Relaxed surfaces of BiAlO3 (R3c)

Miller indices refer to the conventional cell with roughly a = 5.4 Å, c = 13.4 Å. A slab's termination, or an adsorbate's site, needn't be the most stable one. Unless it was free, the lattice is the bulk crystal's, which may come from another functional.

A (01-12) slab (6 Al, 6 Bi and 18 O atoms), relaxed in r2SCAN with the first 10 atoms held:
30
Lattice="5.3726 0 0 0 5.4263 0 0 0 24.0813" pbc="T T F"
O 0.199 2.343 11.048
O 2.488 5.056 11.048
Bi 0 0.079 11.297
Bi 2.686 2.792 11.297
O 3.975 1.156 12.751
O 4.084 3.869 12.751
O 1.199 0.959 13.034
Al 0 2.535 13.008
O 1.488 3.673 13.034
Al 2.686 5.248 13.008
O 4.967 2.316 7.288
O 3.092 5.029 7.288
Bi 5.288 0.11 7.427
Bi 2.771 2.823 7.427
O 1.535 1.288 8.857
O 1.151 4.001 8.857
O 4.31 0.782 9.247
Al 0.021 2.524 9.178
O 3.749 3.495 9.247
Al 2.666 5.237 9.178
O 5.235 2.434 14.851
O 2.824 5.147 14.851
Bi 0.018 0.098 15.205
Bi 2.669 2.811 15.205
O 1.369 1.222 16.664
Al 5.326 2.63 16.667
O 1.318 3.935 16.664
Al 2.733 5.343 16.667
O 4.096 1.162 16.797
O 3.963 3.875 16.797

A (0001) slab (12 Al, 12 Bi and 36 O atoms), relaxed in r2SCAN with the first 26 atoms held:
60
Lattice="5.3726 0 0 0 9.3055 0 0 0 27.8171" pbc="T T F"
O 3.885 0.629 11.682
O 1.289 0.974 11.682
O 2.885 3.05 11.682
O 1.199 5.282 11.682
O 3.975 5.626 11.682
O 0.199 7.703 11.682
Bi 0 3.102 12.194
Bi 2.686 7.755 12.194
Al 2.686 1.551 12.961
Al 0 6.204 12.961
O 4.174 2.18 13.909
O 1.397 2.525 13.909
O 5.174 4.601 13.909
O 1.488 6.833 13.909
O 4.084 7.177 13.909
O 2.488 9.253 13.909
Bi 0 0 14.42
Bi 2.686 4.653 14.42
Al 0 3.102 15.187
Al 2.686 7.755 15.187
O 0.199 1.499 16.135
O 3.885 3.731 16.135
O 1.289 4.075 16.135
O 2.885 6.152 16.135
O 1.199 8.384 16.135
O 3.975 8.728 16.135
O 5.073 3.829 7.125
O 2.931 0.003 7.539
Bi 3.247 4.872 7.47
O 3.905 6.875 7.462
Bi 4.992 9.143 7.609
Al 0 3.214 8.724
Al 2.758 7.829 8.674
O 5.183 1.493 9.143
O 2.381 6.171 9.415
O 1.465 3.653 9.537
O 3.997 4.097 9.453
O 1.341 8.619 9.497
O 4.219 8.395 9.572
Bi 2.605 1.561 9.952
Bi 0.097 6.276 9.987
Al 2.672 4.657 10.7
Al 0.007 9.273 10.75
Bi 5.179 6.156 16.388
Bi 2.476 1.481 16.75
Al 2.777 4.599 17.486
Al 5.36 9.082 17.456
O 4.435 5.054 18.182
O 5.267 7.452 18.198
O 1.382 0.514 18.408
O 2.697 3.006 18.357
O 4.054 0.604 18.496
O 1.798 5.479 18.936
Al 0.106 6.045 19.193
Al 2.627 0.163 19.628
Bi 4.36 2.469 19.557
O 2.486 7.949 20.396
O 3.022 1.478 20.735
O 4.808 5.918 20.777
Bi 2.733 6.033 20.892

A (10-14) slab (8 Al, 8 Bi and 24 O atoms), relaxed in r2SCAN with the first 16 atoms held:
40
Lattice="5.3726 0 0 0 7.6361 0 0 0 25.3116" pbc="T T F"
Bi 2.686 0.094 10.999
Bi 2.686 3.912 10.999
Al 0 1.801 11.281
Al 0 5.619 11.281
O 5.174 3.656 11.445
O 0.199 7.474 11.445
O 3.975 1.525 12.656
O 1.397 5.343 12.656
O 1.199 1.805 12.857
O 4.174 5.623 12.857
Bi 0 0.056 13.712
Bi 0 3.874 13.712
Al 2.686 1.763 13.994
Al 2.686 5.581 13.994
O 2.885 3.618 14.158
O 2.488 7.436 14.158
Bi 1.371 7.565 6.692
O 2.495 5.585 7.12
O 1.602 1.972 7.31
O 5.179 6.512 7.587
Bi 1.046 4.296 8.018
Al 3.654 6.18 8.377
O 2.656 0.029 8.505
Al 2.674 1.85 8.779
O 2.965 3.618 8.773
O 4.036 1.552 10
O 1.259 5.291 9.96
O 3.939 5.761 10.089
O 1.486 1.86 10.191
O 4.032 1.533 15.342
O 1.344 5.526 15.361
O 3.898 5.777 15.437
O 1.378 1.644 15.898
Al 5.326 5.603 16.399
Bi 2.511 7.386 16.415
Al 5.178 1.294 16.731
Bi 3.08 3.362 16.826
O 5.076 4.03 17.103
O 0.182 7.218 17.102
O 3.891 1.71 17.859
